Relaxed structures from a DFT study of a regular O atom near the interface of amorphous HfO2 on amorphous InGaZnO4

They can include metastable forms and reference structures, such as a clean host or a free molecule. Learned potentials proposed many of the starting structures, and made any amorphous part.

A reaction's end (Ga20HHf40In20O160Zn20, charge +1), relaxed in HSE06:
261
Lattice="11 0 0 0 11 0 0 0 26.3517" pbc="T T T"
O 7.942 1.135 0.054
O 6.019 8.493 0.15
In 1.661 9.439 0.224
O 4.372 5.814 0.336
O 5.166 0.219 0.479
O 3.388 8.414 0.615
Ga 0.804 4.379 0.692
O 10.332 5.647 0.848
In 9.634 2.091 0.938
Zn 5.171 2.139 1.039
O 0.137 8.008 1.204
O 7.697 9.841 1.501
Zn 6.888 7.522 1.621
O 7.14 5.473 1.701
In 4.829 9.678 1.779
In 1.914 1.076 1.943
O 1.782 5.439 1.927
In 9.685 9.52 1.934
O 0.768 10.321 1.937
Zn 7.256 0.689 1.968
O 0.733 2.867 2.001
In 3.549 6.739 1.954
Ga 8.976 5.555 2.155
O 3.615 2.247 2.3
O 6.596 2.513 2.355
Ga 0.625 6.812 2.549
O 8.649 7.446 2.465
O 9.196 3.732 2.638
O 9.233 0.951 2.75
O 5.215 7.843 2.819
Zn 2.822 3.887 2.867
O 3.246 10.524 2.898
Zn 6.241 4.276 3.008
O 4.439 5.044 3.174
O 2.041 7.796 3.193
O 5.871 10.991 3.272
Ga 1.712 9.636 3.602
O 10.4 5.962 3.659
Zn 4.257 1.056 3.8
Zn 8.129 2.474 3.824
In 10.994 3.864 3.802
H 4.204 5.524 4.017
O 10.228 9.295 3.976
O 1.267 0.58 4.192
O 1.882 4.145 4.541
In 10.193 0.353 4.64
In 8.995 7.613 4.6
In 5.682 7.442 4.792
Ga 6.771 10.501 4.768
O 6.724 3.35 4.961
O 7.261 6.11 4.957
O 7.248 8.794 4.963
O 10.193 2.599 5.211
O 3.838 6.311 5.241
O 8.126 0.669 5.32
O 2.113 9.278 5.42
O 3.707 2.12 5.486
O 5.446 0.05 5.92
In 3.34 4.25 5.96
Ga 2.893 7.717 6.016
Zn 5.546 2.084 6.071
In 2.01 0.538 6.161
Ga 6.993 4.734 6.152
O 9.828 7.475 6.501
O 10.988 10.699 6.522
O 4.689 8.284 6.604
Zn 0.352 8.733 6.807
Ga 10.678 3.026 6.945
O 5.353 4.803 7.073
Ga 7.996 0.93 7.171
O 1.731 7.293 7.318
Ga 4.798 10.03 7.292
O 0.024 4.743 7.433
O 8.303 4.796 7.445
O 1.058 1.897 7.569
O 6.635 2.071 7.645
Ga 9.691 6.038 7.598
O 3.1 10.599 7.7
O 9.33 2.113 7.848
Zn 5.388 6.839 7.761
O 2.877 4.271 7.93
O 8.617 10.504 8.102
Zn 1.562 5.672 8.391
In 10.554 0.349 8.534
O 7.077 7.212 8.611
O 5.871 10.324 8.695
O 0.609 9.439 8.816
Zn 2.177 2.643 8.966
In 7.891 3.349 8.98
Ga 4.597 4.352 8.952
In 7.556 9.112 9.184
O 4.442 6.223 9.312
O 10.236 6.63 9.345
Ga 2.384 9.903 9.312
Zn 5.593 1.179 9.365
O 4.162 2.569 9.404
O 6.268 4.417 9.988
O 3.701 8.789 9.951
Ga 10.874 8.308 10.107
O 2.117 0.357 10.313
O 7.2 1.838 10.288
O 2.07 5.63 10.285
O 10.119 0.892 10.454
In 6.328 6.55 10.536
O 9.044 3.899 10.629
Ga 3.146 7.084 10.623
O 9.235 8.994 10.588
O 1.479 2.778 10.774
Ga 9.626 5.636 10.809
O 6.468 8.737 11
O 1.405 8.094 11.104
O 4.997 0.514 11.162
Ga 4.879 9.706 11.165
In 8.356 0.573 11.394
In 3.381 1.783 11.402
Zn 0.673 0.55 11.598
Ga 1.713 4.375 11.636
O 8.168 6.408 11.591
Zn 6.771 3.275 11.693
O 4.584 6.708 11.888
O 3.549 3.872 12.021
O 10.943 5.11 11.963
In 9.819 3.202 12.504
In 8.608 8.43 12.556
O 0.165 9.935 12.611
Ga 4.479 5.151 12.848
O 4.217 9.33 12.829
O 7.939 2.118 12.895
Ga 1.025 8.349 12.981
O 6.202 4.477 13.138
O 8.046 10.466 13.058
O 2.685 1.025 13.245
O 10.841 1.588 13.192
O 10.386 7.437 13.32
O 1.993 6.715 13.438
Zn 5.528 8.187 13.539
O 1.289 3.926 13.563
Zn 7.756 5.762 13.683
O 7.247 7.599 13.816
O 9.39 4.586 14.012
Zn 10.298 10.762 14.023
Hf 0.243 5.702 14.102
Zn 3.276 10.344 14.135
Hf 1.513 2.131 14.433
Hf 7.452 0.975 14.66
O 4.257 5.51 14.665
O 1.848 8.873 14.729
O 5.703 2.27 15.107
Hf 2.985 7.139 15.239
Hf 5.662 4.251 15.402
O 4.725 8.185 15.351
O 8.999 10.923 15.436
O 0.712 0.336 15.515
O 8.499 2.385 15.711
O 7.337 5.21 15.659
O 6.108 10.844 15.736
O 2.947 2.633 15.826
O 1.669 5.659 15.818
O 0.19 2.82 15.908
O 10.222 6.035 15.885
O 3.376 10.746 16.04
Hf 9.178 4.311 16.186
Hf 4.547 1.271 16.534
Hf 10.068 1.214 16.585
Hf 1.33 9.748 16.708
Hf 5.84 9.06 16.781
O 7.522 8.085 16.93
O 2.405 7.871 17.116
O 10.813 8.287 17.121
O 5.391 4.336 17.339
Hf 1.781 3.38 17.438
Hf 0.602 6.43 17.413
O 10.883 4.357 17.631
O 10.493 10.634 17.824
O 5.102 7.452 17.938
O 5.874 1.516 18.046
O 8.309 4.664 17.958
Hf 9.055 8.799 18.122
O 3.484 2.31 18.248
Hf 6.751 6.143 18.153
O 9.348 2.018 18.293
O 2.274 10.289 18.343
O 2.105 5.17 18.53
O 5.107 9.974 18.513
O 1.046 1.998 18.609
O 7.971 10.438 18.574
Hf 3.554 8.539 19.006
Hf 5.222 3.254 19.144
O 8.133 7.228 19.188
Hf 9.835 3.82 19.291
O 10.605 6.157 19.299
Hf 9.674 0.457 19.634
Hf 6.321 0.297 19.737
Hf 2.556 0.884 19.664
O 5.845 5.333 19.702
O 1.686 7.806 19.683
O 9.993 8.96 19.967
O 6.84 2.555 20.18
Hf 1.391 5.795 20.342
O 4.561 1.321 20.364
O 8.649 4.826 20.528
O 0.52 0.206 20.602
O 2.992 9.97 20.612
O 9.715 2.239 20.735
O 0.43 4.068 20.718
O 4.272 7.652 20.658
O 4.164 3.876 20.772
O 8.116 0.211 20.926
Hf 9.272 6.744 20.876
Hf 0.812 9.158 21.012
O 2.269 2.034 21.376
O 5.993 9.969 21.44
Hf 4.683 5.767 21.565
Hf 7.543 3.605 21.73
O 0.173 7.061 21.728
Hf 0.38 2.286 21.867
O 7.931 7.874 21.86
O 2.555 5.969 21.957
Hf 4.187 9.29 22.235
Hf 4.128 2.381 22.293
O 6.516 5.265 22.274
Hf 7.894 9.819 22.38
O 2.076 8.733 22.6
O 10.072 9.585 22.572
O 4.057 0.301 22.836
O 8.96 5.663 22.844
O 6.175 2.491 22.897
O 5.083 7.448 23.073
O 8.76 2.906 23.207
O 4.15 4.332 23.185
Hf 1.54 6.994 23.402
O 0.6 0.861 23.461
O 0.416 3.433 23.533
Hf 7.276 6.766 23.543
O 8.517 0.154 24.017
O 7.224 8.813 24.116
O 3.241 2.178 24.296
Hf 9.684 4.468 24.314
Hf 10.403 10.446 24.348
Hf 7.359 2.04 24.536
O 3.994 9.354 24.474
O 6.142 0.373 24.598
O 0.123 6.055 24.59
O 2.97 6.412 24.662
Hf 4.147 0.318 24.865
O 5.928 5.936 24.868
O 0.629 8.683 24.905
Hf 1.199 2.103 24.997
Hf 3.943 4.412 25.133
O 8.528 6.463 25.222
Hf 4.608 7.5 25.223
O 8.149 3.729 25.472
O 5.483 3.18 25.783
Hf 10.184 7.323 25.837
Hf 7.314 10.063 25.768
O 10.678 3.34 25.937
O 9.317 9.282 25.871
O 10.849 0.791 25.953
O 2.207 3.756 26.001
O 2.407 0.451 26.158
Zn 6.745 4.825 26.254
